Relaxed structures: Pnnm InS(010) on P-3m1 CaI2(0001)

2 cells of InS(010) on 2 of CaI2(0001), with [100] along [11-20]; the film is strained by −0.3% and −2.1% in the plane and +0.8% along its normal. The learned potential PET-MAD placed the film on the substrate, for up to three pairs of terminations. DFT then relaxed up to 6 Å on each side of the interface, with the rest of the substrate held and the rest of the film rigid, and the same atoms of each slab alone.

The interface (6 Ca, 12 I, 20 In and 20 S atoms), relaxed in r2SCAN+rVV10:
58
Lattice="4.4726 0 0 0 7.7468 0 0 0 60.48" pbc="T T F"
I 2.234 1.289 6.99
I 4.471 5.162 6.99
Ca 2.233 3.868 8.756
Ca 4.469 7.742 8.756
I 4.472 2.583 10.533
I 2.236 6.456 10.533
I 2.236 1.291 13.998
I 0 5.165 13.998
Ca 0 0 15.777
Ca 2.236 3.873 15.777
I 0 2.582 17.556
I 2.236 6.456 17.556
I 2.221 1.236 20.984
I 4.447 5.153 20.962
Ca 2.204 3.847 22.712
Ca 4.464 7.703 22.77
I 4.429 2.561 24.459
I 2.24 6.401 24.55
S 0.289 0.581 27.695
S 0.283 4.47 27.703
In 1.355 2.525 28.698
In 1.381 6.399 28.695
In 2.763 2.513 31.079
In 2.772 6.386 31.081
S 4.395 0.578 31.437
S 4.395 4.447 31.437
S 2.16 2.512 33.53
S 2.16 6.386 33.53
In 0.541 0.579 33.901
In 0.541 4.452 33.901
In 3.96 0.646 36.472
In 3.96 4.52 36.472
S 2.338 2.585 36.842
S 2.338 6.458 36.842
S 0.099 0.646 38.925
S 0.099 4.52 38.925
In 1.722 2.583 39.292
In 1.722 6.456 39.292
In 2.775 2.512 41.864
In 2.775 6.385 41.864
S 4.392 0.572 42.233
S 4.392 4.445 42.233
S 2.16 2.512 44.311
S 2.16 6.386 44.311
In 0.541 0.579 44.683
In 0.541 4.452 44.683
In 3.96 0.646 47.253
In 3.96 4.52 47.253
S 2.338 2.585 47.624
S 2.338 6.458 47.624
S 0.101 0.648 49.726
S 0.101 4.521 49.726
In 1.722 2.583 50.069
In 1.722 6.457 50.069
In 3.07 2.598 52.488
In 3.07 6.471 52.488
S 4.16 0.66 53.487
S 4.16 4.533 53.487

The strained slab of Pnnm InS(010) alone (20 In and 20 S atoms), relaxed in r2SCAN+rVV10:
40
Lattice="4.4726 0 0 0 7.7468 0 0 0 40.32" pbc="T T F"
S 0.327 0.578 7.239
S 0.326 4.452 7.24
In 1.367 2.515 8.275
In 1.367 6.388 8.275
In 2.752 2.51 10.665
In 2.752 6.384 10.665
S 4.38 0.573 11.019
S 4.38 4.447 11.019
S 2.141 2.507 13.113
S 2.141 6.38 13.113
In 0.522 0.573 13.485
In 0.522 4.447 13.485
In 3.941 0.641 16.055
In 3.941 4.514 16.055
S 2.319 2.579 16.426
S 2.319 6.452 16.426
S 0.08 0.641 18.509
S 0.08 4.514 18.509
In 1.703 2.577 18.876
In 1.703 6.451 18.876
In 2.756 2.506 21.447
In 2.756 6.38 21.447
S 4.373 0.566 21.817
S 4.373 4.44 21.817
S 2.141 2.507 23.895
S 2.141 6.38 23.895
In 0.522 0.573 24.266
In 0.522 4.447 24.266
In 3.941 0.641 26.837
In 3.941 4.514 26.837
S 2.319 2.579 27.207
S 2.319 6.452 27.207
S 0.082 0.642 29.31
S 0.082 4.516 29.31
In 1.703 2.578 29.653
In 1.703 6.451 29.653
In 3.051 2.592 32.072
In 3.051 6.466 32.072
S 4.141 0.654 33.071
S 4.141 4.527 33.071
